Relaxed structures from a DFT study of interstitial H near the interface of pseudomorphic Si0.5Ge0.5 on Si(001)

They can include metastable forms and reference structures, such as a clean host or a free molecule. Learned potentials proposed many of the starting structures, and made any amorphous part.

A periodic cell (Ge60HSi180, charge -1), relaxed in HSE06:
241
Lattice="12.174 0 0 0 12.174 0 0 0 33.1968" pbc="T T T"
Ge 7.906 0.601 0.689
Si 11.589 1.822 0.672
Si 3.043 3.026 0.73
Si 6.67 4.271 0.668
Ge 10.343 5.476 0.665
Ge 1.832 6.673 0.714
Si 5.462 7.973 0.685
Ge 9.113 9.168 0.7
Ge 0.626 10.315 0.698
Si 4.266 11.577 0.725
Ge 6.071 6.116 2.049
Ge 0.022 0.025 2.11
Si 3.65 1.211 2.109
Ge 7.246 2.458 2.107
Ge 10.994 3.632 2.098
Si 2.411 4.818 2.11
Ge 9.784 7.322 2.128
Si 1.226 8.5 2.123
Si 4.891 9.769 2.094
Si 8.475 10.967 2.126
Si 1.861 0.62 3.512
Si 5.439 1.794 3.515
Ge 9.123 3.046 3.521
Si 0.624 4.262 3.518
Ge 4.226 5.479 3.497
Ge 7.895 6.735 3.525
Si 11.635 7.884 3.517
Ge 3.055 9.155 3.507
Si 6.678 10.368 3.509
Ge 10.313 11.561 3.508
Si 6.076 0.002 4.897
Ge 1.219 2.432 4.942
Ge 4.857 3.621 4.94
Si 0.021 6.069 4.884
Si 3.643 7.31 4.898
Si 7.281 8.569 4.893
Ge 10.991 9.704 4.906
Si 2.464 11.012 4.902
Ge 9.718 1.216 4.993
Ge 8.492 4.878 4.965
Si 7.84 0.621 6.328
Ge 10.392 5.481 6.346
Ge 1.839 6.666 6.31
Ge 5.47 7.907 6.288
Ge 9.116 9.094 6.322
Ge 0.643 10.428 6.333
Si 4.262 11.603 6.274
Si 11.571 1.82 6.376
Si 3.032 3.061 6.364
Si 6.68 4.22 6.352
Ge 3.653 1.22 7.743
Si 7.255 2.418 7.717
Si 10.988 3.629 7.725
Si 2.457 4.854 7.744
Ge 1.2 8.531 7.736
Ge 4.849 9.784 7.697
Ge 8.545 10.994 7.723
Si 0.004 0.046 7.786
Ge 6.075 6.052 7.75
Si 9.716 7.282 7.756
Si 5.478 1.87 9.146
Ge 9.123 3.018 9.077
Si 4.236 5.446 9.148
Si 7.917 6.692 9.118
Si 10.377 11.554 9.141
Si 1.816 0.628 9.161
Ge 0.626 4.241 9.158
Ge 11.523 7.91 9.179
Ge 3.035 9.156 9.179
Ge 6.694 10.376 9.152
Si 4.819 3.645 10.532
Ge 8.512 4.874 10.519
Si 2.402 11.005 10.531
Ge 6.099 0.07 10.581
Ge 9.735 1.187 10.553
Si 1.263 2.42 10.576
Si 0.035 6.084 10.559
Ge 3.654 7.263 10.583
Ge 7.307 8.494 10.556
Si 10.911 9.76 10.553
Ge 6.652 4.226 11.946
Ge 10.374 5.497 11.944
Si 9.116 9.183 11.95
Ge 0.587 10.372 11.93
Si 7.931 0.625 12.011
Ge 11.601 1.81 11.975
Si 3.046 3.053 11.964
Si 1.817 6.631 11.973
Si 5.488 7.884 11.967
Ge 4.204 11.616 11.96
Ge 1.217 8.489 13.334
Ge 4.886 9.73 13.335
Si 8.553 10.976 13.345
Si 3.625 1.266 13.37
Si 7.316 2.433 13.371
Ge 10.974 3.67 13.412
Si 2.419 4.843 13.376
Ge 6.052 6.078 13.415
Ge 9.691 7.348 13.364
Si 0 12.157 13.387
Si 9.092 3.081 14.745
Si 10.358 11.549 14.723
Ge 1.8 0.671 14.782
Ge 5.47 1.835 14.779
Si 0.652 4.229 14.797
Si 4.205 5.448 14.796
Si 7.907 6.664 14.791
Ge 11.544 7.957 14.804
Ge 3.063 9.081 14.79
Ge 6.728 10.39 14.77
Ge 9.682 1.209 16.078
Si 6.075 0.01 16.206
Si 4.843 3.669 16.186
Si 8.516 4.864 16.168
Ge 0.02 6.067 16.177
Si 3.652 7.25 16.197
Ge 7.315 8.5 16.188
Si 10.94 9.798 16.189
Ge 2.435 10.963 16.184
Ge 1.043 2.42 16.32
Si 3.029 3.04 17.543
Si 6.682 4.272 17.532
Si 7.897 0.614 17.552
Si 10.328 5.485 17.551
Si 1.849 6.687 17.586
Si 5.454 7.897 17.565
Si 9.149 9.156 17.573
Si 0.595 10.341 17.565
Si 4.275 11.572 17.57
Si 11.223 1.725 17.819
H 9.933 1.289 18.745
Si 3.671 1.236 18.915
Si 7.312 2.454 18.901
Si 2.463 4.858 18.928
Si 6.096 6.087 18.921
Si 9.748 7.316 18.912
Si 1.217 8.518 18.92
Si 4.87 9.738 18.919
Si 8.525 10.976 18.919
Si 10.948 3.731 18.969
Si 0.04 12.128 18.967
Si 1.861 0.61 20.285
Si 5.493 1.844 20.271
Si 9.126 3.061 20.281
Si 0.63 4.285 20.288
Si 4.275 5.481 20.289
Si 7.921 6.704 20.278
Si 11.57 7.91 20.287
Si 3.041 9.141 20.28
Si 6.703 10.347 20.274
Si 10.354 11.568 20.284
Si 6.095 0.008 21.628
Si 9.742 1.228 21.63
Si 1.217 2.438 21.633
Si 4.877 3.656 21.648
Si 8.511 4.876 21.647
Si 3.655 7.312 21.638
Si 7.309 8.526 21.64
Si 10.946 9.737 21.645
Si 0.01 6.094 21.654
Si 2.446 10.962 21.651
Si 7.922 0.613 22.993
Si 11.563 1.831 22.995
Si 3.042 3.049 22.994
Si 6.694 4.275 23.012
Si 10.345 5.483 22.999
Si 1.832 6.709 23.007
Si 5.482 7.919 22.998
Si 9.133 9.123 23.009
Si 0.606 10.351 22.996
Si 4.274 11.571 22.999
Si 0 0.005 24.354
Si 3.655 1.224 24.354
Si 7.308 2.438 24.355
Si 10.959 3.658 24.356
Si 2.437 4.875 24.358
Si 6.082 6.095 24.368
Si 9.74 7.302 24.367
Si 1.221 8.534 24.363
Si 4.878 9.745 24.358
Si 8.524 10.959 24.356
Si 1.827 0.617 25.711
Si 5.481 1.831 25.713
Si 9.134 3.045 25.716
Si 0.609 4.271 25.716
Si 4.258 5.483 25.722
Si 7.914 6.695 25.724
Si 11.567 7.921 25.721
Si 3.048 9.14 25.716
Si 6.701 10.35 25.718
Si 10.349 11.57 25.716
Si 6.087 0.004 27.072
Si 9.741 1.22 27.078
Si 1.22 2.444 27.072
Si 4.873 3.654 27.076
Si 8.522 4.866 27.081
Si 0.001 6.095 27.08
Si 3.648 7.311 27.075
Si 7.306 8.524 27.078
Si 10.956 9.747 27.08
Si 2.438 10.967 27.07
Si 7.91 0.612 28.433
Si 11.571 1.832 28.434
Si 3.046 3.05 28.433
Si 6.696 4.257 28.44
Si 10.348 5.481 28.437
Si 1.826 6.706 28.439
Si 5.476 7.911 28.43
Si 9.128 9.137 28.439
Si 0.614 10.359 28.43
Si 4.261 11.572 28.431
Si 0.013 0.009 29.794
Si 3.651 1.223 29.792
Si 7.299 2.43 29.802
Si 10.961 3.654 29.797
Si 2.441 4.879 29.794
Si 6.08 6.085 29.793
Si 9.73 7.306 29.794
Si 1.218 8.538 29.793
Si 4.868 9.739 29.781
Si 8.518 10.966 29.797
Si 11.56 7.923 31.14
Si 6.683 10.353 31.146
Si 10.356 11.578 31.142
Si 1.838 0.61 31.165
Si 5.465 1.831 31.162
Si 9.132 3.04 31.151
Si 0.621 4.258 31.151
Si 4.26 5.484 31.166
Si 7.898 6.699 31.153
Si 3.05 9.138 31.151
Si 9.768 1.224 32.513
Si 1.237 2.438 32.527
Si 4.844 3.651 32.533
Si 8.484 4.857 32.497
Si 0.006 6.095 32.479
Si 3.668 7.323 32.516
Si 7.276 8.527 32.506
Si 10.954 9.751 32.491
Si 2.474 10.962 32.523
Si 6.054 12.167 32.509

A periodic cell (Ge60HSi180, net moment 1 μB), relaxed in HSE06:
241
Lattice="12.174 0 0 0 12.174 0 0 0 33.1968" pbc="T T T"
Ge 7.905 0.6 0.69
Si 11.588 1.822 0.674
Si 3.041 3.025 0.731
Si 6.669 4.27 0.67
Ge 10.341 5.475 0.666
Ge 1.83 6.673 0.716
Si 5.461 7.972 0.686
Ge 9.112 9.168 0.702
Ge 0.624 10.314 0.699
Si 4.264 11.577 0.726
Ge 6.069 6.115 2.049
Ge 0.02 0.024 2.111
Si 3.647 1.211 2.11
Ge 7.242 2.457 2.107
Ge 10.991 3.631 2.098
Si 2.408 4.818 2.11
Ge 9.782 7.321 2.128
Si 1.223 8.5 2.123
Si 4.888 9.768 2.094
Si 8.472 10.966 2.126
Si 1.859 0.62 3.512
Si 5.436 1.793 3.515
Ge 9.12 3.046 3.52
Si 0.621 4.261 3.518
Ge 4.223 5.479 3.496
Ge 7.893 6.734 3.524
Si 11.632 7.883 3.517
Ge 3.052 9.155 3.506
Si 6.675 10.368 3.509
Ge 10.31 11.561 3.507
Si 6.071 0.001 4.897
Ge 1.215 2.431 4.941
Ge 4.853 3.621 4.939
Si 0.017 6.068 4.883
Si 3.639 7.309 4.896
Si 7.277 8.569 4.892
Ge 10.986 9.704 4.905
Si 2.46 11.011 4.901
Ge 9.714 1.215 4.992
Ge 8.487 4.876 4.963
Si 7.836 0.62 6.326
Ge 10.387 5.481 6.343
Ge 1.836 6.664 6.307
Ge 5.466 7.906 6.285
Ge 9.112 9.093 6.32
Ge 0.639 10.428 6.33
Si 4.258 11.602 6.273
Si 11.567 1.819 6.373
Si 3.028 3.06 6.361
Si 6.675 4.219 6.351
Ge 3.648 1.219 7.74
Si 7.249 2.416 7.715
Si 10.983 3.629 7.722
Si 2.453 4.853 7.742
Ge 6.07 6.051 7.748
Ge 1.195 8.529 7.731
Ge 4.843 9.781 7.694
Ge 8.539 10.992 7.721
Si 12.173 0.044 7.783
Si 9.71 7.281 7.753
Si 5.472 1.869 9.144
Ge 9.118 3.017 9.072
Si 4.232 5.444 9.146
Si 7.911 6.693 9.114
Ge 6.687 10.373 9.149
Si 10.372 11.552 9.136
Si 1.811 0.625 9.156
Ge 0.621 4.241 9.153
Ge 11.518 7.908 9.174
Ge 3.028 9.153 9.175
Ge 9.726 1.185 10.546
Si 4.816 3.643 10.531
Ge 8.503 4.872 10.511
Si 10.904 9.756 10.547
Si 2.396 11.003 10.526
Ge 6.093 0.069 10.578
Si 1.256 2.419 10.569
Si 0.029 6.082 10.554
Ge 3.649 7.26 10.581
Ge 7.302 8.495 10.555
Ge 6.649 4.226 11.946
Ge 10.363 5.503 11.934
Si 9.111 9.183 11.947
Ge 0.582 10.362 11.921
Si 7.925 0.623 12.006
Ge 11.594 1.808 11.965
Si 3.037 3.051 11.96
Si 1.809 6.631 11.969
Si 5.483 7.881 11.963
Ge 4.197 11.61 11.956
Ge 1.213 8.487 13.332
Ge 4.882 9.727 13.332
Si 8.545 10.977 13.343
Si 3.627 1.268 13.362
Si 7.311 2.428 13.367
Ge 10.951 3.667 13.393
Si 2.421 4.842 13.372
Ge 6.048 6.077 13.413
Ge 9.683 7.348 13.36
Si 12.156 12.147 13.369
Si 9.083 3.088 14.747
Si 10.356 11.538 14.724
Ge 1.8 0.614 14.757
Ge 5.466 1.832 14.78
Si 0.616 4.269 14.772
Si 4.201 5.45 14.797
Si 7.901 6.666 14.79
Ge 11.536 7.957 14.798
Ge 3.062 9.072 14.786
Ge 6.725 10.382 14.766
Ge 9.681 1.208 16.07
Si 6.068 0.002 16.197
Ge 1.164 2.453 16.219
Si 4.838 3.667 16.18
Si 8.504 4.867 16.168
Ge 0.007 6.081 16.19
Si 3.652 7.25 16.2
Ge 7.313 8.499 16.191
Si 10.938 9.792 16.19
Ge 2.441 10.943 16.198
Si 7.888 0.609 17.537
Si 6.676 4.271 17.538
Si 3.048 3.047 17.587
Si 10.315 5.484 17.555
Si 1.847 6.693 17.588
Si 5.454 7.895 17.568
Si 9.15 9.152 17.573
Si 0.59 10.336 17.568
Si 4.279 11.567 17.577
Si 11.359 1.767 17.728
H 10.081 1.344 18.605
Si 3.68 1.223 18.933
Si 7.322 2.452 18.899
Si 2.457 4.875 18.945
Si 6.094 6.087 18.926
Si 9.747 7.318 18.921
Si 1.219 8.52 18.93
Si 4.876 9.735 18.925
Si 8.535 10.979 18.917
Si 10.957 3.73 18.968
Si 0.049 12.131 18.968
Si 1.863 0.613 20.3
Si 5.506 1.841 20.281
Si 9.132 3.074 20.29
Si 0.631 4.285 20.302
Si 4.279 5.483 20.298
Si 7.92 6.706 20.282
Si 11.571 7.909 20.292
Si 3.047 9.141 20.286
Si 6.71 10.352 20.278
Si 10.366 11.561 20.294
Si 6.098 0.006 21.637
Si 9.748 1.23 21.632
Si 1.221 2.439 21.646
Si 3.657 7.313 21.646
Si 7.311 8.529 21.644
Si 4.881 3.656 21.652
Si 8.513 4.884 21.656
Si 0.007 6.098 21.663
Si 10.951 9.733 21.654
Si 2.447 10.958 21.658
Si 7.924 0.614 22.996
Si 11.566 1.832 23.003
Si 3.048 3.049 23.002
Si 6.696 4.273 23.018
Si 10.347 5.484 23.009
Si 1.835 6.708 23.013
Si 5.484 7.922 23.003
Si 9.132 9.126 23.014
Si 0.609 10.351 23.005
Si 4.275 11.572 23.006
Si 0.001 0.006 24.362
Si 3.657 1.224 24.361
Si 7.312 2.438 24.36
Si 10.96 3.658 24.364
Si 2.44 4.875 24.364
Si 6.086 6.097 24.371
Si 9.741 7.305 24.373
Si 1.222 8.532 24.369
Si 4.878 9.746 24.364
Si 8.527 10.962 24.361
Si 1.829 0.618 25.717
Si 5.484 1.831 25.718
Si 9.135 3.045 25.723
Si 0.611 4.27 25.721
Si 4.261 5.484 25.726
Si 7.915 6.697 25.729
Si 11.568 7.921 25.727
Si 3.049 9.14 25.721
Si 6.702 10.352 25.722
Si 10.35 11.57 25.723
Si 6.088 0.004 27.077
Si 9.742 1.221 27.085
Si 1.221 2.444 27.078
Si 4.875 3.655 27.079
Si 8.523 4.868 27.085
Si 0.002 6.094 27.085
Si 3.649 7.311 27.079
Si 7.306 8.525 27.082
Si 10.956 9.746 27.085
Si 2.438 10.967 27.075
Si 7.91 0.612 28.438
Si 11.572 1.832 28.439
Si 3.048 3.051 28.437
Si 6.697 4.258 28.444
Si 10.349 5.481 28.442
Si 1.827 6.706 28.443
Si 5.476 7.912 28.433
Si 9.128 9.137 28.444
Si 0.614 10.359 28.434
Si 4.261 11.572 28.435
Si 0.013 0.009 29.798
Si 3.651 1.223 29.795
Si 7.299 2.43 29.806
Si 10.961 3.654 29.8
Si 2.441 4.878 29.797
Si 6.08 6.086 29.796
Si 9.73 7.306 29.798
Si 1.218 8.537 29.796
Si 4.867 9.739 29.784
Si 8.518 10.965 29.801
Si 11.56 7.923 31.143
Si 6.682 10.353 31.149
Si 10.356 11.578 31.145
Si 1.837 0.61 31.168
Si 5.464 1.831 31.165
Si 9.131 3.04 31.154
Si 0.621 4.258 31.153
Si 4.26 5.484 31.168
Si 7.898 6.699 31.155
Si 3.049 9.138 31.154
Si 9.766 1.224 32.515
Si 1.236 2.438 32.529
Si 4.843 3.651 32.535
Si 8.482 4.857 32.499
Si 0.005 6.095 32.481
Si 3.667 7.323 32.518
Si 7.275 8.527 32.508
Si 10.953 9.75 32.493
Si 2.472 10.962 32.525
Si 6.052 12.167 32.511
